Cubic Li3PTe4 from first principles

Li3PTe4 was built from Na3PTe4 (I-43m; itself a constructed crystal) by replacing Na by Li.

Method
The geometry is from r2SCAN (VASP, 520 eV cutoff) under symmetry constraints. Single-point runs followed with the hybrid HSE06 (VASP). Values from PBEsol (VASP) and the machine-learned potential SevenNet-l3i5 follow a separate relaxation.

Computing times, on virtual CPUs of a shared Intel Xeon server
Method | k-points | One run
r2SCAN (VASP) | 7×7×7 | not given
r2SCAN (GPAW) | 7×7×7 | 86 s on 2 CPUs
PBEsol (VASP) | 7×7×7 | not given
HSE06 (VASP) | 6×6×6 | not given
SevenNet-l3i5 | n/a | under 1 s on 1 CPU
One run is the wall time to compute the 8-atom cell from scratch, at fixed geometry with those k-points, plus any analysis of its bands, orbitals and charges, which differs between methods. HSE06 (VASP) takes its exact exchange from every second k-point along each axis.

A machine-learned potential finds that this structure, once disturbed, distorts and gains at least 31 meV per atom. The formation energy's elemental references include orthorhombic P. HSE06 tends to make a metal's bands too wide and its moments too large, so a GGA is often nearer to measurement. The density of states is a broadened average over interpolated bands, and can be 20% or more from the value at the Fermi level itself.

Properties
Method | Formation energy (eV/atom) | Volume per atom (Å³) | Density of states at E_F (states/eV per atom) | Highest phonon at Γ (cm⁻¹)
r2SCAN | −0.537 | 26.80 | 0.11 | n/a
HSE06 | n/a | n/a | 0.04 | n/a
PBEsol | −0.439 | 24.81 | 0.18 | 326
SevenNet-l3i5 | −0.516 | 25.31 | n/a | 303

It has no band gap in r2SCAN, and the states at the Fermi level are mainly Te p. It has none in HSE06 either.

Stability
At 0 K, PBEsol finds almost no stiffness against one strain.

Structure
data_Li3PTe4
_symmetry_space_group_name_H-M 'I-43m'
_symmetry_Int_Tables_number 217
_cell_length_a 7.541
_cell_length_b 7.541
_cell_length_c 7.541
_cell_angle_alpha 90
_cell_angle_beta 90
_cell_angle_gamma 90
loop_
_atom_site_label
_atom_site_fract_x
_atom_site_fract_y
_atom_site_fract_z
Li1 0 0 0.5
P1 0 0 0
Te1 0.3113 0.3113 0.3113